Relaxed structures from a DFT study of AlCl3 adsorbed on Ge(100)-(2×1), with one Cl on each dimer atom

They can include metastable forms and reference structures, such as a clean host or a free molecule. Learned potentials proposed many of the starting structures, and made any amorphous part.

A slab (AlCl11Ge56H16), relaxed in r2SCAN+rVV10 with the first 32 atoms held:
84
Lattice="11.3135 0 0 0 11.3135 0 0 0 32" pbc="T T F"
H 3.676 0.848 5.005
H 9.331 0.846 5
H 4.809 1.98 5.005
H 10.467 1.982 5
H 0.846 3.675 5
H 6.505 3.676 5.005
H 1.982 4.811 5
H 7.637 4.809 5.005
H 3.675 6.503 5
H 9.333 6.505 5.005
H 4.811 7.639 5
H 10.465 7.637 5.005
H 0.848 9.333 5.005
H 6.503 9.331 5
H 1.98 10.465 5.005
H 7.639 10.467 5
Ge 2.828 0 5.937
Ge 8.485 0 5.937
Ge 0 2.828 5.937
Ge 5.657 2.828 5.937
Ge 2.828 5.657 5.937
Ge 8.485 5.657 5.937
Ge 0 8.485 5.937
Ge 5.657 8.485 5.937
Ge 1.414 1.414 7.351
Ge 7.071 1.414 7.351
Ge 4.243 4.243 7.351
Ge 9.899 4.243 7.351
Ge 1.414 7.071 7.351
Ge 7.071 7.071 7.351
Ge 4.243 9.899 7.351
Ge 9.899 9.899 7.351
Ge 11.298 0.019 8.759
Ge 2.808 2.845 8.758
Ge 8.512 2.807 8.755
Ge 0.02 5.631 8.758
Ge 5.635 5.684 8.755
Ge 2.847 8.471 8.759
Ge 8.461 8.504 8.756
Ge 5.673 11.294 8.76
Ge 4.234 1.408 10.099
Ge 7.08 4.251 10.074
Ge 9.893 7.064 10.081
Ge 1.415 9.901 10.102
Ge 9.908 1.414 10.247
Ge 1.416 4.235 10.248
Ge 4.241 7.08 10.246
Ge 7.066 9.899 10.246
Ge 5.663 2.842 11.433
Ge 11.303 8.474 11.449
Ge 2.822 0.001 11.498
Ge 8.485 5.655 11.465
Ge 0.011 2.816 11.718
Ge 2.827 5.661 11.69
Ge 5.652 8.493 11.714
Ge 8.492 11.307 11.691
Ge 7.016 1.5 12.968
Ge 4.327 4.189 12.975
Ge 9.84 4.303 13.006
Ge 7.133 7.007 13.009
Ge 1.342 7.138 12.989
Ge 9.971 9.825 12.997
Ge 1.477 1.331 13.066
Ge 4.157 9.956 13.052
Ge 5.128 0.575 14.215
Ge 3.318 2.401 14.296
Ge 7.962 3.357 14.254
Ge 6.183 5.136 14.264
Ge 10.789 6.179 14.256
Ge 9.01 7.955 14.254
Ge 2.297 8.957 14.315
Ge 0.491 10.767 14.318
Cl 2.688 3.343 16.112
Cl 6.214 11.118 16.058
Cl 10.96 0.028 16.207
Cl 2.913 8.043 16.158
Cl 8.45 2.842 16.278
Cl 5.724 5.617 16.301
Cl 11.219 5.694 16.301
Cl 8.511 8.399 16.297
Cl 2.943 0.051 16.944
Al 4.822 0.165 17.934
Cl 5.354 2.095 18.528
Cl 5.343 9.841 19.115
